Relaxed structures: Sr2CaP2O8

In Sr2CaP2O8, a fraction x of the P atoms was replaced by As. Every composition used one cell of 13 atoms with 2 of these sites, and the atoms and the lattice relaxed.

Sr2CaP2O8 (R-3m), relaxed in PBEsol (VASP):
{"group": "R-3m", "cell": {"a": 5.333, "c": 19.459}, "sites": [["Ca", "3a", 0, 0, 0], ["O", "6c", 0, 0, 0.3254], ["O", "18h", 0.0154, 0.5077, 0.2359], ["P", "6c", 0, 0, 0.4039], ["Sr", "6c", 0, 0, 0.2047]]}

Sr2CaP2O8 (R-3m), relaxed in LDA (SIESTA):
{"group": "R-3m", "cell": {"a": 5.226, "c": 19.27}, "sites": [["Ca", "3a", 0, 0, 0], ["O", "6c", 0, 0, 0.3251], ["O", "18h", 0.0101, 0.505, 0.2353], ["P", "6c", 0, 0, 0.4041], ["Sr", "6c", 0, 0, 0.2045]]}

Sr2CaAsPO8 (R3m), relaxed in PBEsol (VASP):
{"group": "R3m", "cell": {"a": 5.448, "c": 19.632}, "sites": [["As", "3a", 0, 0, 0.5955], ["Ca", "3a", 0, 0, 0.0021], ["O", "3a", 0, 0, 0.3251], ["O", "3a", 0, 0, 0.6808], ["O", "9b", 0.1714, 0.3428, 0.5675], ["O", "9b", 0.1771, 0.3543, 0.0968], ["P", "3a", 0, 0, 0.4034], ["Sr", "3a", 0, 0, 0.2034], ["Sr", "3a", 0, 0, 0.7967]]}

Sr2CaAsPO8 (R3m), relaxed in LDA (SIESTA):
{"group": "R3m", "cell": {"a": 5.336, "c": 19.502}, "sites": [["As", "3a", 0, 0, 0.5951], ["Ca", "3a", 0, 0, 0.0023], ["O", "3a", 0, 0, 0.3251], ["O", "3a", 0, 0, 0.6808], ["O", "9b", 0.1743, 0.3486, 0.0976], ["O", "9b", 0.1748, 0.3495, 0.5669], ["P", "3a", 0, 0, 0.4037], ["Sr", "3a", 0, 0, 0.2035], ["Sr", "3a", 0, 0, 0.7961]]}

Sr2CaAs2O8 (R-3m), relaxed in PBEsol (VASP):
{"group": "R-3m", "cell": {"a": 5.554, "c": 19.764}, "sites": [["As", "6c", 0, 0, 0.4037], ["Ca", "3a", 0, 0, 0], ["O", "6c", 0, 0, 0.3185], ["O", "18h", 0.0042, 0.5021, 0.7652], ["Sr", "6c", 0, 0, 0.2014]]}
